Relaxed structures: amorphous SiO2/HfO2 with an oxide layer of 50% Li and 50% Mo

Each slab has the added oxide between SiO2 below and HfO2 above. Learned potentials melted, quenched and relaxed it. DFT then relaxed only its middle, for up to 12 steps.

A slab (Hf24Li4Mo4O110Si24), relaxed in r2SCAN:
166
Lattice="10.5 0 0 0 10.5 0 0 0 29" pbc="T T F"
O 9.397 2.346 5.236
O 8.346 4.826 5.243
O 0.727 4.237 5.27
Si 9.644 3.925 5.638
O 1.41 1.772 5.706
O 10.32 10.194 5.727
O 6.551 6.678 5.85
O 3.377 3.662 5.913
Si 10.37 1.303 6.022
Si 1.814 3.294 6.116
O 2.364 9.515 6.231
Si 7.235 5.285 6.36
O 6.019 4.172 6.505
O 4.699 8.564 6.455
Si 0.819 9.331 6.682
O 4.219 6.012 6.775
Si 5.361 7.169 6.842
Si 4.443 4.417 6.897
O 0.429 7.787 7.01
O 9.6 4.135 7.225
Si 3.451 9.07 7.359
O 9.992 1.498 7.604
O 1.483 3.366 7.714
O 7.773 5.666 7.869
O 2.749 7.837 8.197
O 0.869 9.965 8.182
Si 0.24 4.218 8.343
O 4.112 3.984 8.422
Si 1.226 7.245 8.359
O 5.928 7.349 8.37
O 4.053 10.207 8.362
O 0.948 5.666 8.455
Si 10.428 0.563 8.857
Si 7.18 6.589 9.082
O 6.436 0.458 9.432
O 9.039 10.435 9.374
Si 4.825 0.424 9.603
O 10.024 3.668 9.672
O 8.218 7.711 9.672
O 0.587 7.804 9.705
O 4.443 1.962 9.866
Si 3.775 3.422 9.889
O 0.808 1.081 10.072
Si 7.806 0.434 10.292
O 2.246 3.169 10.396
O 6.778 5.702 10.392
O 8.28 1.899 10.855
O 4.29 4.501 10.978
O 4.381 10.155 10.954
Si 9.344 3.139 11.053
Si 1.443 2.024 11.209
Si 0.822 8.136 11.241
Si 8.399 8.312 11.183
O 1.942 9.262 11.378
O 7.588 9.71 11.36
O 8.558 4.372 11.7
O 9.886 8.749 11.728
Si 7.481 5.573 11.877
O 0.129 2.642 11.957
Si 3.146 10.117 11.986
O 1.136 6.832 12.072
O 2.487 1.154 12.174
O 8.04 7.082 12.18
Si 3.847 5.066 12.437
O 4.242 6.652 12.506
O 2.303 4.776 12.843
O 6.622 5.22 13.172
O 3.723 9.353 13.303
O 4.53 4.023 13.521
O 10.107 4.973 13.661
Si 4.236 7.786 13.718
Mo 1.006 5.891 13.767
Li 9.816 8.759 13.788
Li 3.266 2.599 13.919
O 6.829 0.525 13.994
Si 5.88 4.417 14.392
O 5.683 7.931 14.369
O 0.078 0.044 14.479
O 0.479 7.478 14.543
O 3.102 7.266 14.706
O 6.767 3.147 14.836
O 4.519 1.58 14.893
O 1.737 2.599 15.047
Li 8.734 3.299 15.003
Mo 6.177 1.271 15.361
O 1.645 5.35 15.444
O 8.481 9.067 15.355
Li 3.692 10.248 15.373
O 7.922 6.012 15.481
O 5.284 5.144 15.698
Mo 9.485 0.012 15.806
O 8.492 1.47 15.825
Hf 7.007 7.664 15.869
O 10.039 4.105 16.216
Hf 1.829 7.54 16.263
O 5.721 10.172 16.299
Mo 1.363 3.585 16.391
O 2.283 9.452 16.412
Hf 8.87 5.525 17.197
O 2.919 4.039 17.255
O 0.196 6.836 17.275
O 10.359 10.367 17.342
O 5.792 7.182 17.408
O 6.347 1.865 17.476
Hf 4.745 5.426 17.588
O 3.173 6.755 17.628
O 8.228 7.48 17.641
O 0.797 2.365 17.657
O 3.428 1.315 17.822
O 7.254 4.641 18.101
Hf 1.85 0.014 18.172
Hf 5.255 0.209 18.271
O 9.986 4.925 18.883
O 3.688 9.547 18.868
O 4.889 4.007 19.038
O 1.301 8.71 18.977
O 6.616 9.506 19.038
Hf 6.802 2.936 19.137
Hf 6.875 7.618 19.229
Hf 10.486 7.112 19.272
Hf 3.311 2.736 19.351
Hf 0.031 3.114 19.48
Hf 3.2 7.726 19.453
O 8.623 2.219 19.58
O 1.625 1.226 19.849
O 1.812 3.857 19.796
O 5.03 6.734 19.777
O 5.206 1.53 19.852
O 1.695 6.455 19.973
O 8.605 6.84 19.99
O 3.384 2.616 21.521
O 6.884 2.618 21.521
O 10.378 2.62 21.523
O 3.383 7.868 21.533
O 6.884 7.87 21.534
O 10.376 7.871 21.535
O 3.385 0.089 21.718
O 6.886 0.09 21.721
O 10.384 0.091 21.721
O 3.386 5.343 21.724
O 6.887 5.343 21.726
O 10.386 5.345 21.729
Hf 1.635 1.205 22.004
Hf 5.137 1.204 22.004
Hf 8.634 1.208 22.007
Hf 1.635 6.457 22.018
Hf 5.137 6.456 22.018
Hf 8.635 6.46 22.021
Hf 3.386 3.867 23.107
Hf 6.886 3.867 23.109
Hf 10.385 3.869 23.11
Hf 3.385 9.123 23.113
Hf 6.885 9.122 23.116
Hf 10.384 9.124 23.117
O 1.634 2.575 23.475
O 5.135 2.574 23.476
O 8.634 2.575 23.481
O 1.639 5.015 23.541
O 5.136 5.014 23.54
O 8.637 5.016 23.542
O 1.632 7.828 23.488
O 5.134 7.827 23.49
O 8.632 7.828 23.496
O 1.636 10.27 23.535
O 5.134 10.27 23.536
O 8.635 10.271 23.538

A slab (Hf24Li4Mo4O110Si24), relaxed in r2SCAN:
166
Lattice="10.5 0 0 0 10.5 0 0 0 29" pbc="T T F"
O 9.19 0.723 5.127
O 6.332 1.3 5.106
O 3.861 0.31 5.27
O 1.359 10.039 5.353
O 3.289 8.157 5.533
O 3.444 5.372 5.686
Si 7.74 1.018 5.881
Si 2.856 9.693 5.916
Si 10.483 0.13 5.998
Si 4.929 1.329 5.96
O 4.402 2.863 6.04
Si 3.821 6.833 6.312
O 5.456 6.79 6.33
Si 3.469 4.04 6.635
O 7.414 4.981 6.599
O 1.947 3.514 6.685
O 8.003 7.577 6.695
O 7.447 10.14 6.662
O 9.841 3.925 6.833
O 0.426 1.409 6.868
O 7.867 2.301 6.867
O 9.927 9.384 6.871
Si 6.879 6.454 7.024
Si 0.567 2.962 7.26
Si 8.284 3.799 7.295
Si 8.409 9.022 7.3
O 5.157 0.792 7.494
O 3.045 9.826 7.546
O 3.082 6.84 7.791
O 3.98 4.497 8.141
O 5.314 8.679 8.314
Si 4.472 10.071 8.319
O 6.716 6.516 8.643
O 0.556 2.949 8.878
O 8.104 3.951 8.887
O 8.279 9.181 8.892
Si 2.892 6.617 9.398
Si 5.752 7.58 9.451
O 3.296 2.555 9.582
Si 9.77 3.69 9.613
Si 3.901 4.047 9.693
O 10.215 5.206 9.713
O 3.96 0.036 9.807
O 1.476 7.269 9.879
O 2.726 5.139 10.11
O 4.318 7.121 10.064
O 9.37 7.426 10.4
Si 8.273 8.589 10.413
Si 3.143 1.264 10.518
Li 6.964 4.087 10.524
O 5.192 4.244 10.567
Si 0.176 6.531 10.553
O 6.715 8.112 10.635
O 1.524 1.099 10.786
O 9.663 2.665 10.874
O 8.617 9.639 11.582
Si 0.354 1.85 11.652
O 3.868 1.578 11.921
O 0.512 5.798 11.976
Li 5.037 5.188 12.262
O 7.513 4.195 12.413
O 0.402 8.612 12.564
O 1.003 2.884 12.741
O 3.41 4.112 12.745
O 10.343 0.734 12.766
Si 9.742 9.623 12.786
O 7.647 1.473 12.913
O 8.488 6.804 12.888
Mo 1.944 5.293 13.042
Si 4.006 2.625 13.147
O 2.795 6.777 13.115
Si 7.142 2.857 13.366
O 5.509 2.929 13.564
Li 1.793 8.391 13.621
Li 6.911 0.006 13.659
Mo 7.671 5.632 13.791
O 6.007 6.082 13.783
O 4.976 10.324 13.934
O 8.961 9.515 14.248
Hf 1.168 1.676 14.378
O 3.134 2.033 14.364
O 1.919 10.278 14.4
O 1.306 5.07 14.576
O 7.727 3.546 14.753
Mo 3.666 10.167 15.048
O 8.347 5.849 15.498
O 3.655 8.531 15.496
O 7.333 0.355 15.712
Si 8.796 10.153 15.744
O 10.078 0.742 15.782
O 1.03 2.669 16.087
O 4.025 0.649 16.552
Hf 7.809 4.269 16.68
Si 0.059 1.774 17.014
O 8.928 9.36 17.137
Hf 6.028 0.769 17.201
O 6.196 5.391 17.159
O 6.474 2.771 17.261
O 3.77 6.543 17.389
O 9.262 2.554 17.542
O 5.787 9.267 17.837
O 3.814 3.483 18.007
O 1.181 5.578 18.015
O 1.079 1.06 18.098
Hf 5.619 7.208 18.225
Mo 2.395 6.851 18.488
O 1.469 8.427 18.541
O 7.743 7.324 18.589
Hf 2.96 1.877 18.718
Hf 5.561 4.028 18.675
O 8.021 4.34 18.745
O 7.298 0.645 18.755
O 4.796 1.125 18.912
Hf 8.211 9.333 19.058
O 3.97 8.066 19.317
Hf 8.321 2.266 19.52
O 9.54 0.499 19.595
O 5.863 5.817 19.682
Hf 0.763 10.01 19.744
Hf 4.718 9.819 19.796
Hf 0.93 4.62 19.859
O 2.733 0.015 19.959
O 2.573 5.983 20.03
Hf 8.035 5.957 19.973
O 2.41 3.095 20.148
O 6.468 3 20.185
O 9.997 3.159 20.224
O 9.937 5.801 20.166
O 9.802 8.615 20.187
O 6.445 8.827 20.256
O 1.07 1.719 21.837
O 4.566 1.72 21.839
O 8.069 1.719 21.838
O 1.07 6.97 21.841
O 4.567 6.969 21.842
O 8.066 6.971 21.842
O 1.067 4.241 22.03
O 4.568 4.242 22.035
O 8.068 4.242 22.033
O 1.068 9.491 22.032
O 4.571 9.494 22.031
O 8.067 9.491 22.035
Hf 2.817 3.123 22.323
Hf 6.317 3.124 22.323
Hf 9.818 3.123 22.322
Hf 2.819 8.374 22.325
Hf 6.317 8.372 22.328
Hf 9.818 8.373 22.327
Hf 1.069 0.458 23.419
Hf 4.569 0.458 23.42
Hf 8.069 0.457 23.421
Hf 1.068 5.707 23.42
Hf 4.567 5.707 23.423
Hf 8.068 5.707 23.421
O 2.817 1.747 23.795
O 6.319 1.741 23.79
O 9.818 1.743 23.791
O 2.815 4.556 23.849
O 9.818 4.554 23.85
O 2.818 6.998 23.798
O 6.315 6.993 23.798
O 9.818 6.994 23.795
O 2.819 9.807 23.848
O 6.319 4.552 23.852
O 6.317 9.801 23.857
O 9.819 9.804 23.853

A slab (Hf24Li4Mo4O110Si24), relaxed in r2SCAN:
166
Lattice="10.5 0 0 0 10.5 0 0 0 29" pbc="T T F"
O 3.067 4.83 5.135
O 4.667 7.1 5.203
O 5.625 4.54 5.255
O 2.52 8.545 5.33
O 5.421 1.825 5.516
O 1.335 2.779 5.544
Si 4.436 5.567 5.649
O 4.965 9.688 5.647
O 0.708 10.421 5.587
O 0.04 7.7 5.665
O 9.241 5.176 5.775
Si 4.02 8.399 5.939
O 3.071 0.876 6.036
O 7.597 3.036 6.014
Si 1.106 8.886 6.047
Si 5.995 3.208 6.12
Si 1.522 1.25 6.15
Si 2.011 4.146 6.177
Si 4.64 0.647 6.281
Si 10.241 6.297 6.443
O 1.077 5.396 6.631
Si 8.636 4.002 6.745
O 4.352 5.691 7.27
O 9.753 3.099 7.486
O 2.792 3.655 7.53
O 5.402 3.393 7.644
O 3.855 8.33 7.569
O 1.115 1.322 7.695
O 1.316 8.785 7.674
O 5.012 0.699 7.865
O 7.817 4.798 7.901
O 9.558 6.74 7.862
Si 4.153 4.334 8.129
Si 10.461 2.067 8.503
Si 2.661 8.774 8.591
Si 8.626 5.834 8.831
O 9.287 1.268 9.304
O 3.129 10.134 9.313
Si 4.574 0.386 9.403
O 0.745 2.921 9.63
O 4.17 4.703 9.66
O 7.603 6.75 9.657
O 9.587 5.05 9.844
O 2.456 7.703 9.809
O 5.696 10.019 10.216
O 4.297 1.726 10.264
Si 8.974 1.177 10.913
O 8.193 10.284 11.088
Si 0.759 2.796 11.227
Si 4.516 5.068 11.191
Si 7.267 6.651 11.242
Si 2.164 7.124 11.293
Si 9.97 5.446 11.362
O 5.932 5.777 11.422
O 0.658 6.539 11.36
Si 6.726 9.694 11.443
O 10.463 1.413 11.607
O 8.069 2.347 11.634
Si 3.813 2.292 11.707
O 2.287 2.871 11.66
O 3.258 5.979 11.692
O 6.915 8.129 11.718
O 4.626 3.672 11.969
O 0.094 4.084 11.977
O 8.575 6.012 12
O 2.241 8.259 12.466
O 3.817 1.271 12.918
O 6.138 10.247 12.866
Si 8.033 2.308 13.296
Li 2.102 4.048 13.461
O 10.095 8.229 13.649
O 8.604 0.849 13.743
O 6.495 2.667 13.72
Mo 1.158 8.785 13.939
O 1.06 0.075 14.197
O 9.058 3.232 14.157
O 1.374 2.532 14.31
O 3.909 3.446 14.593
O 1.271 5.322 14.64
O 5.764 7.95 14.593
Mo 5.578 9.616 14.553
Hf 3.032 1.511 14.789
Hf 10.167 1.62 14.782
O 3.849 9.96 14.808
Mo 5.635 3.305 15.232
O 1.607 8.214 15.503
O 6.023 4.93 15.605
O 6.452 10.302 15.942
O 4.646 1.828 16.157
Mo 1.077 5.114 16.317
O 6.869 2.667 16.513
Li 7.749 4.411 16.579
O 2.2 0.956 16.673
O 9.72 1.473 16.683
O 1.791 3.454 16.73
O 9.891 5.709 16.669
Li 1.882 9.605 16.916
O 2.237 6.254 17.013
Hf 5.981 1.073 17.631
Si 2.177 2.158 17.729
O 4.585 10.349 18.25
O 0.504 9.772 18.263
O 7.861 4.835 18.443
O 7.705 0.127 18.482
Hf 9.677 0.759 18.498
O 3.427 2.57 18.644
O 0.729 4.759 18.592
Hf 9.448 6.084 18.718
O 4.229 5.331 18.803
O 0.994 1.967 18.854
Hf 2.397 6.115 19.044
O 8.455 7.698 18.977
Li 5.937 6.254 19.122
O 6.054 2.554 19.26
O 2.866 7.984 19.419
O 0.554 7.062 19.625
O 5.866 8.023 19.698
O 9.245 2.383 19.802
Hf 4.393 3.754 19.937
Hf 4.353 9.347 19.917
Hf 7.611 3.629 19.986
Hf 0.946 8.995 20.017
Hf 7.536 9.153 19.977
Hf 0.487 3.516 20.105
O 2.419 4.617 20.532
O 9.452 4.892 20.512
O 9.562 10.024 20.454
O 6.056 4.838 20.589
O 2.486 10.216 20.577
O 5.995 10.389 20.627
O 0.738 3.698 22.178
O 4.235 3.696 22.179
O 7.735 3.697 22.177
O 0.737 8.948 22.176
O 4.235 8.947 22.177
O 7.737 8.947 22.174
O 0.738 0.975 22.371
O 4.238 0.974 22.372
O 7.737 0.974 22.37
O 0.738 6.225 22.371
O 4.237 6.223 22.374
O 7.738 6.224 22.37
Hf 2.486 5.11 22.663
Hf 5.987 5.11 22.662
Hf 9.488 5.111 22.662
Hf 2.487 10.361 22.661
Hf 5.987 10.361 22.66
Hf 9.488 10.362 22.659
Hf 0.738 2.446 23.76
Hf 4.237 2.446 23.762
Hf 7.737 2.446 23.761
Hf 0.738 7.698 23.761
Hf 4.238 7.696 23.762
Hf 7.738 7.697 23.758
O 2.484 3.741 24.137
O 5.987 3.742 24.137
O 9.487 3.74 24.134
O 2.485 8.992 24.135
O 5.988 8.992 24.134
O 9.485 8.991 24.132
O 2.488 1.299 24.185
O 5.987 1.301 24.185
O 9.487 1.299 24.184
O 2.487 6.55 24.187
O 9.487 6.55 24.186
O 5.989 6.552 24.184

A slab (Hf24Li4Mo4O110Si24), relaxed in r2SCAN:
166
Lattice="10.5 0 0 0 10.5 0 0 0 29" pbc="T T F"
O 4.816 9.271 5.149
O 5.303 1.534 5.275
O 2.946 6.941 5.372
O 7.318 10.379 5.36
O 1.127 8.597 5.463
O 5.71 4.229 5.576
Si 5.718 0.02 5.723
O 1.994 0.681 5.793
O 0.053 6.23 5.939
O 5.503 6.865 5.857
Si 4.252 7.87 5.865
O 3.381 3.003 6.123
O 7.854 5.862 6.075
Si 1.434 7.113 6.058
O 9.991 10.393 6.066
O 0.699 2.908 6.233
Si 5.011 2.874 6.157
O 8.59 2.023 6.35
Si 1.025 9.971 6.292
Si 8.499 0.38 6.372
Si 6.28 5.552 6.364
Si 2.096 2.129 6.549
Si 9.253 5.872 6.907
Si 9.8 2.844 7.08
O 5.594 0.103 7.346
O 3.852 8.416 7.332
O 9.397 4.352 7.446
O 5.571 2.79 7.702
O 1.685 7.072 7.677
O 1.512 9.627 7.822
O 8.112 10.235 7.815
O 6.005 5.307 7.965
O 2.183 1.842 8.153
O 9.069 6.907 8.171
Si 2.499 8.381 8.213
O 10.091 1.973 8.416
Si 6.66 10.375 8.528
Si 5.738 3.947 8.841
Si 0.965 2.009 9.249
O 6.339 8.968 9.232
O 6.726 0.991 9.676
O 7.133 3.725 9.659
Si 9.294 7.262 9.754
O 2.937 8.257 9.784
O 4.538 3.791 9.897
O 10.11 8.688 9.97
O 1.041 0.633 10.12
O 0.755 3.426 10.067
O 10.193 6.02 10.307
O 7.889 7.443 10.592
Si 10.404 10.107 10.7
O 9.116 0.557 10.832
O 3.949 6.007 10.794
Si 6.641 8.511 10.753
Si 10.415 4.549 10.958
Si 7.529 0.757 11.073
Si 3.678 7.575 11.125
Si 7.375 3.659 11.264
Si 4.553 4.619 11.31
O 5.241 8.052 11.37
O 8.939 4.081 11.477
O 7.057 9.82 11.664
O 7.266 2.135 11.875
O 6.111 4.538 11.865
O 0.97 4.77 12.188
O 0.547 9.84 12.201
O 1.702 2.169 12.346
O 3.546 3.996 12.404
O 2.881 7.745 12.479
Si 2.023 3.725 12.883
O 3.378 10.388 12.893
Mo 1.79 0.468 12.987
Li 1.472 6.815 13.266
O 10.319 7.567 13.944
Li 3.804 8.521 13.971
O 1.791 3.73 14.426
O 1.441 0.601 14.679
O 7.282 6.164 14.914
O 3.738 2.424 15.251
O 1.874 6.551 15.259
O 9.961 2.759 15.61
Li 2.884 4.843 15.623
Mo 10.336 7.181 15.622
O 9.759 5.593 15.745
O 4.675 5.886 15.678
O 5.404 0.238 15.82
O 6.72 2.86 15.777
Hf 1.282 2.382 15.995
Mo 5.178 1.961 16.103
O 3.748 8.425 16.065
Mo 6.246 6.414 16.224
O 9.088 8.312 16.309
Si 2.558 7.402 16.456
O 6.429 8.18 16.788
O 1.259 8.403 16.754
Hf 8.488 2.764 16.916
O 1.974 3.876 17.063
O 8.59 0.917 17.279
Hf 4.853 9.452 17.547
O 0.833 1.149 17.619
O 6.712 5.404 17.659
O 2.796 6.443 17.749
O 4.787 2.154 17.807
Hf 8.239 9.425 17.789
O 3.303 0.148 18.045
O 10.354 6.338 18.225
Hf 1.506 9.792 18.333
O 9.864 3.334 18.435
O 6.484 10.336 18.362
Hf 0.935 4.637 18.559
O 7.304 3.023 18.665
O 10.041 9.51 18.747
O 4.578 8.28 19.083
O 8.11 8.123 19.306
Hf 10.393 1.644 19.504
Hf 6.588 4.703 19.574
O 1.593 8.242 19.641
Hf 6.575 1.448 19.657
Hf 3.448 1.929 19.679
O 1.616 2.962 19.662
Hf 3.236 6.945 19.686
Hf 10.008 7.533 19.691
O 5.104 3.081 20.036
O 1.498 0.476 20.102
O 8.494 0.845 20.116
O 4.928 5.778 20.115
O 4.824 0.505 20.209
O 8.293 5.49 20.191
O 1.604 5.651 20.161
Li 6.425 8.011 20.161
O 3.19 1.732 21.77
O 6.686 1.728 21.771
O 10.191 1.728 21.776
O 3.192 6.982 21.778
O 6.688 6.978 21.781
O 10.188 6.978 21.78
O 3.185 4.455 21.973
O 6.686 4.454 21.972
O 10.191 4.451 21.971
O 3.186 9.706 21.975
O 6.689 9.701 21.971
O 10.188 9.702 21.967
Hf 1.437 0.318 22.257
Hf 4.939 0.316 22.258
Hf 8.437 0.317 22.257
Hf 1.438 5.566 22.265
Hf 4.937 5.568 22.265
Hf 8.44 5.568 22.263
Hf 3.187 2.979 23.357
Hf 6.686 2.981 23.355
Hf 10.188 2.982 23.358
Hf 3.187 8.232 23.362
Hf 6.689 8.23 23.362
Hf 10.188 8.234 23.36
O 1.445 1.686 23.73
O 4.939 1.686 23.73
O 8.431 1.689 23.727
O 1.444 6.939 23.734
O 4.938 6.935 23.74
O 8.44 6.938 23.736
O 1.436 4.126 23.79
O 4.934 4.126 23.786
O 8.439 4.128 23.783
O 1.433 9.379 23.784
O 4.939 9.376 23.784
O 8.439 9.379 23.784

A slab (Hf24Li4Mo4O110Si24), relaxed in r2SCAN:
166
Lattice="10.5 0 0 0 10.5 0 0 0 29" pbc="T T F"
O 3.835 1.949 5.18
O 5.42 7.312 5.178
O 7.179 9.641 5.34
O 4.566 9.791 5.262
O 4.214 4.76 5.426
O 2.009 0.063 5.613
O 2.869 7.014 5.717
O 0.617 8.298 5.67
Si 5.799 8.831 5.745
O 9.753 10.49 5.671
Si 3.579 0.453 5.823
O 0.619 5.64 5.806
Si 4.319 6.324 5.922
O 7.817 1.751 6.029
Si 3.627 3.347 6.025
Si 8.202 0.136 6.152
O 2.006 3.444 6.203
Si 0.658 9.84 6.168
O 9.778 3.491 6.314
Si 1.352 7.005 6.266
Si 0.667 4.243 6.636
Si 8.435 2.931 7.013
O 5.976 8.555 7.337
O 3.978 0.544 7.401
O 4.425 3.103 7.421
O 7.401 4.099 7.536
O 4.625 6.351 7.524
O 8.092 10.269 7.746
O 0.725 9.852 7.777
O 1.272 7.04 7.899
O 0.771 4.534 8.234
Si 4.677 1.736 8.259
O 8.822 2.155 8.38
Si 5.634 7.336 8.35
O 6.238 1.427 8.584
Si 7.788 0.97 8.795
O 6.863 6.361 8.8
Si 7.12 4.78 8.982
Si 1.142 5.914 9.03
Si 1.015 9.986 9.358
O 2.491 9.307 9.521
O 4.851 8.056 9.563
O 3.931 1.717 9.68
O 5.816 4.115 9.673
Li 0.729 2.744 9.893
O 2.489 5.759 9.881
O 10.404 6.357 9.943
O 0.86 0.921 9.957
O 8.32 4.541 10.06
O 10.455 8.995 10.175
O 7.909 0.543 10.37
Si 3.721 8.831 10.419
Si 10.024 7.635 10.841
Si 4.264 1.207 11.193
Si 5.353 4.513 11.18
O 4.776 6.01 11.201
O 4.401 10.061 11.19
Si 3.163 6.135 11.322
O 8.508 7.413 11.449
O 5.811 1.667 11.547
O 3.034 7.773 11.518
O 1.274 3.216 11.584
O 4.142 3.593 11.607
Li 1.285 1.327 11.72
Si 7.373 1.329 11.701
Si 8.175 4.189 11.652
O 8.374 2.601 11.846
O 6.654 4.504 12.137
O 3.091 1.58 12.208
Si 2.65 3.442 12.338
O 0.162 7.314 12.38
O 2.559 5.264 12.512
O 9.141 5.077 12.586
Si 9.16 6.685 12.803
Li 1.816 7.983 12.934
O 7.412 0.63 13.196
O 1.713 9.714 13.69
O 2.802 3.202 14.003
O 8.616 7.156 14.21
Mo 6.31 0.778 14.733
Li 6.921 8.111 14.734
O 4.979 1.912 14.868
O 5.692 9.693 14.889
O 10.117 2.564 15.194
Mo 1.377 9.758 15.382
O 10.227 9.056 15.588
Mo 3.411 3.356 15.705
O 9.868 5.281 15.721
O 4.527 4.601 15.762
O 1.792 0.858 16.062
O 7.315 1.129 16.142
O 1.811 4.181 16.171
Hf 9.374 7.257 16.18
O 2.346 8.485 16.152
Mo 10.451 3.712 16.365
O 7.615 8.07 16.407
O 3.558 2.457 17.341
O 8.977 3.602 17.627
O 0.445 7.076 17.706
O 0.741 2.763 17.921
O 8.588 6.389 17.966
O 6.296 3.003 18.136
O 5.958 9.942 18.076
O 0.703 10.041 18.108
O 8.453 9.959 18.139
O 6.063 6.397 18.177
O 3.201 10.008 18.16
Hf 7.218 1.085 18.282
Hf 2.065 1.191 18.291
Hf 1.907 8.38 18.277
Hf 7.263 8.24 18.396
Hf 7.353 4.771 18.47
O 3.661 4.678 19.256
O 3.494 7.873 19.369
O 8.768 1.473 19.543
Hf 4.704 3.023 19.502
Hf 10.054 3.13 19.585
Hf 4.688 6.312 19.634
Hf 10.003 6.487 19.553
Hf 4.638 9.968 19.57
Hf 9.836 10.063 19.589
O 3.512 1.397 19.735
O 8.774 8.18 19.806
O 8.704 4.742 19.911
O 6.026 1.143 19.994
O 0.789 1.279 20.026
O 0.716 4.812 20.011
O 0.815 8.239 20.038
O 6.073 4.675 20.104
O 5.953 8.275 20.061
O 4.866 3.003 21.699
O 10.121 2.987 21.7
O 4.869 6.493 21.699
O 10.124 6.49 21.701
O 4.868 9.991 21.692
O 10.118 9.996 21.695
O 2.145 2.997 21.898
O 7.394 2.997 21.893
O 2.148 6.494 21.895
O 7.4 6.491 21.888
O 2.145 9.996 21.887
O 7.391 9.992 21.898
Hf 1.03 1.245 22.181
Hf 6.282 1.245 22.18
Hf 1.032 4.745 22.186
Hf 6.278 4.745 22.184
Hf 1.032 8.245 22.178
Hf 6.281 8.24 22.18
Hf 3.616 2.996 23.285
Hf 8.866 2.992 23.282
Hf 3.617 6.495 23.284
Hf 8.865 6.491 23.282
Hf 3.615 9.994 23.275
Hf 8.868 9.992 23.28
O 4.908 1.246 23.647
O 10.159 8.247 23.648
O 2.469 1.243 23.706
O 7.719 1.246 23.708
O 10.159 1.24 23.654
O 2.468 4.748 23.715
O 4.91 4.748 23.659
O 7.718 4.745 23.71
O 10.159 4.74 23.656
O 2.469 8.249 23.705
O 4.909 8.245 23.651
O 7.719 8.238 23.708
